Relaxed surfaces of MnAc2O5 (Pnma)

Miller indices refer to the conventional cell with roughly a = 7.2 Å, b = 5.5 Å, c = 11.2 Å. A slab's termination, or an adsorbate's site, needn't be the most stable one. Unless it was free, the lattice is the bulk crystal's, which may come from another functional.

A (111) slab (24 Ac, 12 Mn and 60 O atoms), relaxed in r2SCAN+rVV10 with the first 34 atoms held:
96
Lattice="8.9227 0 0 3.3426 11.8901 0 0 0 27.5377" pbc="T T F"
Ac 3.42 5.275 11.59
O 6.777 8.486 11.924
O 3.535 1.452 12.035
Ac 6.21 0.941 12.218
Ac 0.976 2.456 12.167
O 0 0 12.251
O 6.133 5.945 12.251
Ac 11.289 9.434 12.336
Ac 6.055 10.949 12.285
O 8.731 10.438 12.468
O 5.489 3.404 12.579
Ac 8.845 6.615 12.913
O 7.985 4.233 13.135
O 2.598 6.867 13.393
O 1.996 4.182 13.686
Mn 6.267 4.612 13.697
Ac 5.157 7.696 13.976
O 4.137 9.994 14.025
O 1.852 0.662 14.061
Mn 0.135 0.003 14.217
O 8.279 1.649 14.212
O 4.461 5.161 14.263
O 9.567 8.673 14.314
Mn 8.788 10.319 14.309
O 10.594 11.106 14.263
O 4.786 0.327 14.501
O 7.071 9.659 14.466
Ac 3.766 2.626 14.55
Mn 2.655 5.709 14.83
O 6.927 6.14 14.84
O 6.325 3.454 15.133
O 9.861 6.088 15.391
Ac 9.001 3.706 15.614
O 3.434 6.917 15.948
O 8.05 10.581 7.724
O 6.434 2.976 7.813
O 3.225 1.572 8.126
Ac 6.102 0.61 8.332
Ac 4.358 3.889 8.251
Ac 5.833 10.993 8.346
O 8.739 0.241 8.352
Ac 0.753 2.569 8.435
O 9.89 7.585 8.397
O 8.969 4.772 8.682
Ac 3.388 7.948 9.065
O 2.582 5.7 9.166
O 6.019 8.543 9.328
O 5.258 5.739 9.642
Mn 9.75 6.149 9.6
Ac 8.511 9.104 9.718
O 5.136 2.218 10.028
O 7.397 11.6 10.125
Mn 8.785 -0.001 10.219
O 1.642 0.761 10.209
Mn 3.454 1.521 10.206
O 2.653 3.173 10.155
O 3.915 10.231 10.167
O 7.892 6.729 10.319
O 10.397 11.244 10.317
O 8.161 1.938 10.399
Ac 7.153 4.321 10.46
Mn 6.075 7.303 10.756
O 10.437 7.65 10.851
O 9.736 5 11.155
O 4.322 7.678 11.32
O 3.509 11.81 16.069
Ac 6.597 0.892 16.162
O 2.744 4.424 16.319
O 5.449 8.798 16.334
O 9.017 10.351 16.276
Ac 6.315 11.239 16.296
Ac 8.077 7.749 16.397
Ac 2.851 9.44 16.513
O 1.809 1.945 16.665
Ac 5.381 5.146 16.896
O 4.449 2.51 17.061
O 7.945 5.1 17.456
O 7.675 2.393 17.834
Mn 2.72 3.1 17.763
O 9.864 8.465 17.956
Ac 2.195 6.269 18.148
O 6.328 7.075 18.068
Mn 5.52 8.654 18.114
O 7.323 9.526 18.097
Mn 9.035 10.28 18.059
O 4.969 0.056 18.183
O 4.794 10.459 18.205
O 10.7 11.095 18.2
O 3.898 7.933 18.419
Ac 0.572 0.685 18.525
O 9.992 3.889 18.454
Mn 8.156 3.897 18.71
O 3.808 4.341 18.77
O 2.706 1.851 19.128
Ac 5.045 2.148 19.388
O 6.984 3.734 19.93
